Relaxed surfaces of MgCd3O4 (R-3m)

Miller indices refer to the conventional cell with roughly a = 3.2 Å, c = 32.2 Å. A slab's termination, or an adsorbate's site, needn't be the most stable one. Unless it was free, the lattice is the bulk crystal's, which may come from another functional.

A (01-18) slab (12 Cd, 4 Mg and 16 O atoms), relaxed in r2SCAN:
32
Lattice="3.2283 0 0 0 13.0744 0 0 0 21.511" pbc="T T F"
O 0 0.099 7.186
Cd 1.614 1.795 7.2
O 0 3.488 7.225
Cd 1.614 5.168 7.332
O 0 9.742 7.338
Cd 1.614 11.469 7.251
O 0 6.827 7.508
Mg 1.614 8.267 7.556
Cd 0 0.162 9.544
O 1.614 1.846 9.544
Cd 0 3.533 9.571
O 1.614 8.155 9.601
Cd 0 9.9 9.647
O 1.614 11.573 9.597
O 1.614 5.238 9.712
Mg 0 6.684 9.666
Mg 1.614 5.116 11.845
O 0 6.563 11.799
O 0 0.228 11.914
Cd 1.614 1.901 11.864
O 0 3.645 11.91
Cd 1.614 8.268 11.94
O 0 9.955 11.967
Cd 1.614 11.639 11.967
Mg 0 3.534 13.955
O 1.614 4.973 14.003
O 1.614 2.059 14.173
Cd 0 6.633 14.179
Cd 0 0.332 14.26
O 1.614 8.312 14.286
Cd 0 10.006 14.311
O 1.614 11.702 14.325

A (01-18) slab with H added as an adsorbate (24 Cd, 1 H, 8 Mg and 32 O atoms), relaxed in r2SCAN with the first 32 atoms held:
65
Lattice="6.4566 0 0 0 13.0744 0 0 0 21.511" pbc="T T F"
O 0 0.099 5.936
O 3.228 0.099 5.936
Cd 1.614 1.795 5.95
Cd 4.842 1.795 5.95
O 0 3.488 5.975
O 3.228 3.488 5.975
Cd 1.614 11.469 6.001
Cd 4.842 11.469 6.001
Cd 1.614 5.168 6.082
Cd 4.842 5.168 6.082
O 0 9.742 6.088
O 3.228 9.742 6.088
O 0 6.827 6.258
O 3.228 6.827 6.258
Mg 1.614 8.267 6.306
Mg 4.842 8.267 6.306
Cd 0 0.162 8.294
Cd 3.228 0.162 8.294
O 1.614 1.846 8.294
O 4.842 1.846 8.294
Cd 0 3.533 8.321
Cd 3.228 3.533 8.321
O 1.614 11.573 8.347
O 4.842 11.573 8.347
Mg 0 6.684 8.416
Mg 3.228 6.684 8.416
O 1.614 8.155 8.351
O 4.842 8.155 8.351
Cd 0 9.9 8.397
Cd 3.228 9.9 8.397
O 1.614 5.238 8.462
O 4.842 5.238 8.462
Cd 1.614 1.899 10.552
Cd 4.842 1.904 10.618
Mg 1.614 5.129 10.597
Mg 4.842 5.153 10.582
O 3.229 6.55 10.557
O 6.456 6.55 10.557
O 0.019 0.269 10.73
O 3.208 0.268 10.729
O 0.036 3.607 10.712
O 3.191 3.607 10.712
Cd 1.614 8.274 10.676
Cd 4.842 8.278 10.683
O 0.004 9.962 10.732
O 3.224 9.962 10.732
Cd 1.614 11.636 10.721
Cd 4.842 11.625 10.693
Mg 3.287 3.626 12.721
Mg 6.395 3.627 12.722
O 1.614 5.003 12.776
O 4.842 4.976 12.755
Cd 0.008 6.669 12.938
Cd 3.22 6.669 12.938
Cd 3.3 0.244 13.031
Cd 6.385 0.244 13.032
O 4.838 2.046 12.972
O 1.614 8.344 13.045
O 4.842 8.269 13.036
Cd 0.007 9.984 13.083
Cd 3.221 9.984 13.083
O 4.843 11.609 13.082
O 1.614 11.805 13.109
O 1.609 2.235 13.298
H 1.611 2.2 14.264

A (01-18) slab (24 Cd, 8 Mg and 32 O atoms), relaxed in r2SCAN with the first 32 atoms held:
64
Lattice="6.4566 0 0 0 13.0744 0 0 0 21.511" pbc="T T F"
O 0 0.099 5.936
O 3.228 0.099 5.936
Cd 1.614 1.795 5.95
Cd 4.842 1.795 5.95
O 0 3.488 5.975
O 3.228 3.488 5.975
Cd 1.614 11.469 6.001
Cd 4.842 11.469 6.001
Cd 1.614 5.168 6.082
Cd 4.842 5.168 6.082
O 0 9.742 6.088
O 3.228 9.742 6.088
O 0 6.827 6.258
O 3.228 6.827 6.258
Mg 1.614 8.267 6.306
Mg 4.842 8.267 6.306
Cd 0 0.162 8.294
Cd 3.228 0.162 8.294
O 1.614 1.846 8.294
O 4.842 1.846 8.294
Cd 0 3.533 8.321
Cd 3.228 3.533 8.321
O 1.614 11.573 8.347
O 4.842 11.573 8.347
Mg 0 6.684 8.416
Mg 3.228 6.684 8.416
O 1.614 8.155 8.351
O 4.842 8.155 8.351
Cd 0 9.9 8.397
Cd 3.228 9.9 8.397
O 1.614 5.238 8.462
O 4.842 5.238 8.462
Cd 1.614 1.899 10.613
Cd 4.842 1.899 10.612
Mg 1.614 5.118 10.596
Mg 4.842 5.116 10.601
O 0 6.561 10.551
O 3.228 6.561 10.551
O 0 0.225 10.662
O 3.229 0.225 10.662
O -0.001 3.643 10.66
O 3.228 3.643 10.66
Cd 1.614 8.264 10.691
Cd 4.842 8.267 10.689
O 0 9.952 10.716
O 3.228 9.952 10.716
Cd 1.614 11.634 10.714
Cd 4.843 11.637 10.714
Mg 0.001 3.531 12.701
Mg 3.226 3.531 12.701
O 1.614 4.976 12.753
O 4.842 4.963 12.754
O 4.841 2.046 12.922
O 1.613 2.062 12.918
Cd 3.229 6.629 12.932
Cd 6.455 6.629 12.932
Cd 0.001 0.329 13.006
Cd 3.228 0.328 13.006
O 1.614 8.318 13.038
O 4.842 8.298 13.036
Cd 0 10.002 13.061
Cd 3.228 10.002 13.062
O 1.615 11.708 13.072
O 4.844 11.687 13.071
